Relaxed crystal structures

Ti4InAlC2 (P-6m2), relaxed in r2SCAN:
{"group": "P-6m2", "cell": {"a": 3.101, "c": 13.939}, "sites": [["In", "1e", "2/3", "1/3", 0], ["Ti", "2h", "1/3", "2/3", 0.1751], ["C", "2g", 0, 0, 0.2549], ["Ti", "2i", "2/3", "1/3", 0.3373], ["Al", "1d", "1/3", "2/3", 0.5]]}

NaInTi2O2 (P-6m2), relaxed in r2SCAN:
{"group": "P-6m2", "cell": {"a": 3.051, "c": 10.142}, "sites": [["In", "1e", "2/3", "1/3", 0], ["Ti", "2h", "1/3", "2/3", 0.233], ["O", "2g", 0, 0, 0.3405], ["Na", "1f", "2/3", "1/3", 0.5]]}

Ti2Be2InC2 (R-3m), relaxed in r2SCAN:
{"group": "R-3m", "cell": {"a": 3.099, "c": 28.971}, "sites": [["In", "3a", 0, 0, 0], ["Ti", "6c", 0, 0, 0.416], ["C", "6c", 0, 0, 0.2095], ["Be", "6c", 0, 0, 0.1431]]}

Ti4CdInC2 (P-6m2), relaxed in PBEsol:
{"group": "P-6m2", "cell": {"a": 3.085, "c": 14.191}, "sites": [["In", "1e", "2/3", "1/3", 0], ["Ti", "2h", "1/3", "2/3", 0.1699], ["C", "2g", 0, 0, 0.2483], ["Ti", "2i", "2/3", "1/3", 0.3268], ["Cd", "1d", "1/3", "2/3", 0.5]]}

Sc2InTi2N3 (P3m1), relaxed in PBEsol:
{"group": "P3m1", "cell": {"a": 3.094, "c": 12.164}, "sites": [["In", "1b", "1/3", "2/3", 0], ["Ti", "1a", 0, 0, 0.1974], ["N", "1b", "1/3", "2/3", 0.2831], ["Sc", "1c", "2/3", "1/3", 0.3973], ["N", "1a", 0, 0, 0.5018], ["Sc", "1b", "1/3", "2/3", 0.6058], ["N", "1c", "2/3", "1/3", 0.7207], ["Ti", "1a", 0, 0, 0.8052]]}

Ti3InC2 (R3m), relaxed in PBEsol:
{"group": "R3m", "cell": {"a": 3.089, "c": 28.52}, "sites": [["Ti", "3a", 0, 0, 0], ["Ti", "3a", 0, 0, 0.4145], ["Ti", "3a", 0, 0, 0.5854], ["In", "3a", 0, 0, 0.1665], ["C", "3a", 0, 0, 0.289], ["C", "3a", 0, 0, 0.7117]]}

Ti4ZnInC2 (P-6m2), relaxed in r2SCAN:
{"group": "P-6m2", "cell": {"a": 3.096, "c": 13.931}, "sites": [["In", "1e", "2/3", "1/3", 0], ["Ti", "2h", "1/3", "2/3", 0.1753], ["C", "2g", 0, 0, 0.2559], ["Ti", "2i", "2/3", "1/3", 0.3383], ["Zn", "1d", "1/3", "2/3", 0.5]]}

Ti4CuInC2 (P-6m2), relaxed in PBEsol:
{"group": "P-6m2", "cell": {"a": 3.052, "c": 13.531}, "sites": [["In", "1e", "2/3", "1/3", 0], ["Ti", "2h", "1/3", "2/3", 0.1786], ["C", "2g", 0, 0, 0.2613], ["Ti", "2i", "2/3", "1/3", 0.3477], ["Cu", "1d", "1/3", "2/3", 0.5]]}

Ti4HgInC2 (P-6m2), relaxed in r2SCAN:
{"group": "P-6m2", "cell": {"a": 3.126, "c": 14.161}, "sites": [["In", "1e", "2/3", "1/3", 0], ["Ti", "2h", "1/3", "2/3", 0.172], ["C", "2g", 0, 0, 0.2511], ["Ti", "2i", "2/3", "1/3", 0.3304], ["Hg", "1d", "1/3", "2/3", 0.5]]}

ZrTiInC (P-6m2), relaxed in PBEsol:
{"group": "P-6m2", "cell": {"a": 3.223, "c": 14.504}, "sites": [["In", "1e", "2/3", "1/3", 0], ["Ti", "2h", "1/3", "2/3", 0.1639], ["C", "2g", 0, 0, 0.2361], ["Zr", "2i", "2/3", "1/3", 0.3249], ["In", "1d", "1/3", "2/3", 0.5]]}

MgTi4InC2 (P-6m2), relaxed in r2SCAN:
{"group": "P-6m2", "cell": {"a": 3.116, "c": 14.567}, "sites": [["In", "1e", "2/3", "1/3", 0], ["Ti", "2h", "1/3", "2/3", 0.1674], ["C", "2g", 0, 0, 0.2441], ["Ti", "2i", "2/3", "1/3", 0.3212], ["Mg", "1d", "1/3", "2/3", 0.5]]}
